Relaxed structures: Fm-3m SrS(100) on Pm-3m SrTiO3(100)

4 cells of SrS(100) on 5 of SrTiO3(100), with [01-1] along [012]; the film is strained by +2.4% and +2.4% in the plane and −0.6% along its normal. The learned potential PET-MAD placed the film on the substrate, for up to three pairs of terminations. DFT then relaxed up to 6 Å on each side of the interface, with the rest of the substrate held and the rest of the film rigid, and the same atoms of each slab alone.

The interface (75 O, 24 S, 49 Sr and 25 Ti atoms), relaxed in r2SCAN+rVV10:
173
Lattice="3.902 7.804 0 -7.804 3.902 0 0 0 50.4" pbc="T T F"
O -1.954 1.948 7.648
O -5.856 5.85 7.648
O -1.954 5.85 7.648
O 1.948 5.85 7.648
O -1.954 9.752 7.648
Sr -7.8 3.904 7.856
Sr -3.898 3.904 7.856
Sr 0.004 3.904 7.856
Sr -3.898 7.806 7.856
Sr 0.004 7.806 7.856
Ti -1.95 1.952 9.548
Ti -5.852 5.854 9.548
Ti -1.95 5.854 9.548
Ti 1.952 5.854 9.548
Ti -1.95 9.756 9.548
O -0.001 1.949 9.594
O -5.854 3.9 9.593
O -1.952 3.9 9.593
O 1.95 3.9 9.593
O -3.903 5.851 9.594
O -0.001 5.851 9.594
O -1.952 7.802 9.593
O 1.95 7.802 9.593
O -3.903 9.753 9.594
O -0.001 9.753 9.594
O -1.952 1.949 11.559
Sr -7.802 3.903 11.601
Sr -3.9 3.903 11.601
Sr 0.002 3.903 11.601
O -5.854 5.851 11.559
O -1.952 5.851 11.559
O 1.95 5.851 11.559
Sr -3.9 7.805 11.601
Sr 0.002 7.805 11.601
O -1.952 9.753 11.559
O -3.902 1.951 13.494
Ti -1.951 1.951 13.494
O 0 1.951 13.494
O -5.853 3.902 13.494
O -1.951 3.902 13.494
O 1.951 3.902 13.494
Ti -5.853 5.853 13.494
O -3.902 5.853 13.494
Ti -1.951 5.853 13.494
O 0 5.853 13.494
Ti 1.951 5.853 13.494
O -1.951 7.804 13.494
O 1.951 7.804 13.494
O -3.902 9.755 13.494
Ti -1.951 9.755 13.494
Sr 0 0 15.445
O -1.951 1.951 15.445
Sr -3.902 3.902 15.445
Sr 0 3.902 15.445
O -5.853 5.853 15.445
O -1.951 5.853 15.445
O 1.951 5.853 15.445
Sr -3.902 7.804 15.445
Sr 0 7.804 15.445
O -1.951 9.755 15.445
O -3.902 1.951 17.396
Ti -1.951 1.951 17.396
O 0 1.951 17.396
O -5.853 3.902 17.396
O -1.951 3.902 17.396
O 1.951 3.902 17.396
Ti -5.853 5.853 17.396
O -3.902 5.853 17.396
Ti -1.951 5.853 17.396
O 0 5.853 17.396
Ti 1.951 5.853 17.396
O -1.951 7.804 17.396
O 1.951 7.804 17.396
O -3.902 9.755 17.396
Ti -1.951 9.755 17.396
Sr 0 0 19.347
O -1.951 1.951 19.347
Sr -3.902 3.902 19.347
Sr 0 3.902 19.347
O -5.853 5.853 19.347
O -1.951 5.853 19.347
O 1.951 5.853 19.347
Sr -3.902 7.804 19.347
Sr 0 7.804 19.347
O -1.951 9.755 19.347
O 1.946 3.911 21.199
O -3.902 5.828 21.2
Ti -5.856 5.86 21.242
O -1.936 7.79 21.247
Ti -1.97 1.943 21.322
O 0.018 1.926 21.306
O -3.886 1.957 21.306
O -1.919 3.897 21.311
Ti 1.917 5.834 21.297
Ti -1.981 5.887 21.254
O 1.95 7.795 21.32
O -3.88 9.754 21.276
Ti -1.989 9.771 21.303
O -5.833 3.9 21.366
O 0.004 5.85 21.369
Sr -3.828 3.871 23.246
O -2.152 5.88 23.218
O -5.766 6.084 23.18
O -1.938 1.95 23.321
Sr -0.062 3.807 23.253
O 2.101 5.765 23.253
Sr 0.009 7.912 23.333
O -1.933 9.593 23.262
Sr 3.749 7.811 23.364
Sr -3.895 7.906 23.369
O -5.815 3.922 24.692
O -0.054 5.779 24.719
Ti -5.818 5.867 24.96
Ti -1.999 5.958 25.027
Ti 1.7 5.812 25.108
Ti -2.005 9.966 25.133
O 0.124 1.891 25.221
O -3.874 5.739 25.245
O 1.914 7.647 25.249
O -1.832 7.747 25.284
O -5.837 7.757 25.303
O 0.042 9.728 25.333
O -3.798 9.802 25.338
Ti -1.981 2.021 25.394
O -1.915 3.886 25.378
S -5.643 3.466 27.738
Sr -0.706 8.357 27.709
S -1.735 1.745 27.833
Sr 1.162 2.879 27.837
Sr -2.936 4.555 27.795
S 0.415 5.658 27.75
Sr -4.489 10.451 27.819
S -3.654 7.461 28.029
Sr -1.719 1.667 30.827
S 1.186 2.638 30.788
Sr -5.614 3.587 30.79
S -2.682 4.559 30.785
Sr 0.253 5.591 30.79
S 3.179 6.573 30.81
Sr -3.643 7.513 30.841
S -0.7 8.486 30.784
S -1.704 1.662 33.79
Sr 1.222 2.637 33.79
S -5.606 3.613 33.79
Sr -2.68 4.588 33.79
S 0.247 5.564 33.79
Sr 3.173 6.539 33.79
S -3.655 7.515 33.79
Sr -0.729 8.49 33.79
Sr -1.704 1.662 36.783
S 1.222 2.637 36.783
Sr -5.606 3.613 36.783
S -2.68 4.588 36.783
Sr 0.247 5.564 36.783
S 3.173 6.539 36.783
Sr -3.655 7.515 36.783
S -0.729 8.49 36.783
S -1.705 1.663 39.771
Sr 1.227 2.641 39.783
S -5.607 3.614 39.771
Sr -2.675 4.592 39.783
S 0.246 5.565 39.771
Sr 3.178 6.543 39.783
S -3.656 7.516 39.771
Sr -0.724 8.494 39.783
Sr -1.705 1.662 42.698
S 1.221 2.637 42.747
Sr -5.607 3.613 42.698
S -2.681 4.588 42.747
Sr 0.246 5.564 42.698
S 3.172 6.539 42.747
Sr -3.656 7.515 42.698
S -0.73 8.49 42.747

The strained slab of Fm-3m SrS(100) alone (24 S and 24 Sr atoms), relaxed in r2SCAN+rVV10:
48
Lattice="3.902 7.804 0 -7.804 3.902 0 0 0 28" pbc="T T F"
S -1.705 1.667 6.537
S -5.607 3.616 6.537
S 0.246 5.567 6.537
S -3.657 7.519 6.537
Sr 1.22 2.639 6.588
Sr -2.676 4.595 6.588
Sr 3.172 6.544 6.588
Sr -0.73 8.496 6.589
Sr -1.706 1.666 9.503
S 1.221 2.642 9.518
Sr -5.607 3.618 9.503
S -2.682 4.595 9.518
Sr 0.247 5.57 9.503
S 3.171 6.545 9.518
Sr -3.657 7.519 9.503
S -0.731 8.497 9.52
S -1.705 1.667 12.506
Sr 1.222 2.642 12.506
S -5.607 3.618 12.506
Sr -2.68 4.593 12.506
S 0.246 5.569 12.506
Sr 3.173 6.544 12.506
S -3.656 7.52 12.506
Sr -0.729 8.495 12.506
Sr -1.705 1.667 15.499
S 1.222 2.642 15.499
Sr -5.607 3.618 15.499
S -2.68 4.593 15.499
Sr 0.246 5.569 15.499
S 3.173 6.544 15.499
Sr -3.656 7.52 15.499
S -0.729 8.495 15.499
S -1.705 1.668 18.487
Sr 1.227 2.646 18.499
S -5.607 3.619 18.487
Sr -2.675 4.597 18.499
S 0.246 5.57 18.487
Sr 3.178 6.548 18.499
S -3.656 7.521 18.487
Sr -0.724 8.499 18.499
Sr -1.705 1.667 21.414
Sr -5.607 3.618 21.414
Sr 0.246 5.569 21.414
Sr -3.656 7.52 21.414
S 1.221 2.642 21.463
S -2.681 4.593 21.463
S 3.172 6.544 21.463
S -0.73 8.495 21.463

The interface (75 O, 24 S, 49 Sr and 25 Ti atoms), relaxed in r2SCAN+rVV10:
173
Lattice="3.902 7.804 0 -7.804 3.902 0 0 0 50.4" pbc="T T F"
O -3.856 1.98 7.593
O 0.046 1.979 7.593
O -5.815 3.937 7.587
O -1.913 3.937 7.587
O -3.856 5.881 7.593
O 0.046 5.881 7.593
O -5.815 7.839 7.587
O -1.913 7.839 7.587
O 1.989 7.839 7.587
O -3.856 9.783 7.593
Ti -2.012 1.904 7.681
Ti -5.914 5.806 7.681
Ti -2.012 5.806 7.681
Ti 1.89 5.806 7.681
Ti -2.012 9.708 7.681
Sr -3.937 3.886 9.421
Sr -0.035 3.886 9.421
Sr -3.937 7.787 9.421
Sr -0.035 7.787 9.421
Sr 3.867 7.787 9.421
O -1.932 1.957 9.521
O -5.834 5.859 9.521
O -1.932 5.859 9.521
O 1.97 5.859 9.521
O -1.932 9.761 9.521
Ti -1.994 1.948 11.489
O -3.88 1.952 11.472
O 0.022 1.952 11.472
O -5.825 3.902 11.473
O -1.923 3.902 11.473
Ti -5.896 5.85 11.489
Ti -1.994 5.85 11.489
Ti 1.908 5.85 11.489
O -3.88 5.854 11.472
O 0.022 5.854 11.472
O -5.825 7.804 11.473
O -1.923 7.804 11.473
O 1.979 7.804 11.473
O -3.88 9.756 11.472
Ti -1.994 9.752 11.489
Sr 0 0 13.411
O -1.951 1.951 13.411
Sr -3.902 3.902 13.411
Sr 0 3.902 13.411
O -5.853 5.853 13.411
O -1.951 5.853 13.411
O 1.951 5.853 13.411
Sr -3.902 7.804 13.411
Sr 0 7.804 13.411
O -1.951 9.755 13.411
O -3.902 1.951 15.362
Ti -1.951 1.951 15.362
O 0 1.951 15.362
O -5.853 3.902 15.362
O -1.951 3.902 15.362
O 1.951 3.902 15.362
Ti -5.853 5.853 15.362
O -3.902 5.853 15.362
Ti -1.951 5.853 15.362
O 0 5.853 15.362
Ti 1.951 5.853 15.362
O -1.951 7.804 15.362
O 1.951 7.804 15.362
O -3.902 9.755 15.362
Ti -1.951 9.755 15.362
Sr 0 0 17.313
O -1.951 1.951 17.313
Sr -3.902 3.902 17.313
Sr 0 3.902 17.313
O -5.853 5.853 17.313
O -1.951 5.853 17.313
O 1.951 5.853 17.313
Sr -3.902 7.804 17.313
Sr 0 7.804 17.313
O -1.951 9.755 17.313
O -3.902 1.951 19.264
Ti -1.951 1.951 19.264
O 0 1.951 19.264
O -5.853 3.902 19.264
O -1.951 3.902 19.264
O 1.951 3.902 19.264
Ti -5.853 5.853 19.264
O -3.902 5.853 19.264
Ti -1.951 5.853 19.264
O 0 5.853 19.264
Ti 1.951 5.853 19.264
O -1.951 7.804 19.264
O 1.951 7.804 19.264
O -3.902 9.755 19.264
Ti -1.951 9.755 19.264
O -1.967 1.955 21.21
Sr -3.898 3.899 21.168
Sr -0.01 3.902 21.157
O -5.847 5.832 21.154
O -1.943 5.854 21.238
O 1.954 5.873 21.207
Sr -3.905 7.82 21.16
Sr 0.015 7.801 21.172
Sr 3.897 7.8 21.161
O -1.953 9.745 21.24
O -5.841 7.821 23.006
O -0.006 1.949 23.058
O -5.828 3.909 23.135
Ti -5.855 5.892 23.128
O -3.901 5.867 23.093
O 1.948 7.751 23.148
O -3.866 1.934 23.166
Ti -1.945 1.899 23.226
O -0.048 5.843 23.196
Ti 1.918 5.831 23.227
Ti -1.976 5.892 23.217
O -1.946 7.833 23.219
Ti -1.894 9.764 23.229
O -1.976 3.899 23.291
O -3.882 9.767 23.298
Sr -0.088 3.801 24.892
Sr -7.655 3.907 24.86
Sr -3.908 4.038 24.903
Sr -3.995 7.868 24.924
O -5.897 5.988 24.964
Sr 0.03 7.759 24.982
O -1.776 1.702 25.119
O 1.783 5.638 25.131
O -2.156 5.997 25.217
O -1.708 9.911 25.202
Sr -2.664 6.314 27.815
Sr -1.101 10.235 27.825
S -1.713 3.594 27.864
S -5.739 5.342 27.916
S -3.823 9.303 27.872
Sr -0.985 0.794 27.992
Sr 1.224 4.623 27.96
S 0.133 7.472 27.965
S -0.874 0.612 30.885
S -4.768 2.53 30.861
Sr -1.845 3.549 30.865
S 1.108 4.51 30.88
Sr -5.712 5.454 30.851
S -2.796 6.444 30.861
Sr 0.1 7.439 30.911
Sr -3.773 9.36 30.87
Sr -0.856 0.597 33.862
Sr -4.758 2.547 33.862
S -1.832 3.523 33.862
Sr 1.095 4.498 33.862
S -5.734 5.474 33.862
Sr -2.807 6.449 33.862
S 0.119 7.425 33.862
S -3.783 9.376 33.862
S -0.856 0.597 36.855
S -4.758 2.547 36.855
Sr -1.832 3.523 36.855
S 1.095 4.498 36.855
Sr -5.734 5.474 36.855
S -2.807 6.449 36.855
Sr 0.119 7.425 36.855
Sr -3.783 9.376 36.855
S -1.832 3.525 39.842
S -5.734 5.476 39.842
S 0.119 7.427 39.842
S -3.783 9.378 39.842
Sr -0.851 0.6 39.855
Sr -4.753 2.551 39.855
Sr 1.1 4.502 39.855
Sr -2.802 6.453 39.855
S -0.857 0.596 42.819
S -4.759 2.547 42.819
Sr -1.832 3.523 42.77
S 1.094 4.498 42.819
Sr -5.734 5.474 42.77
S -2.808 6.449 42.819
Sr 0.119 7.425 42.77
Sr -3.783 9.376 42.77
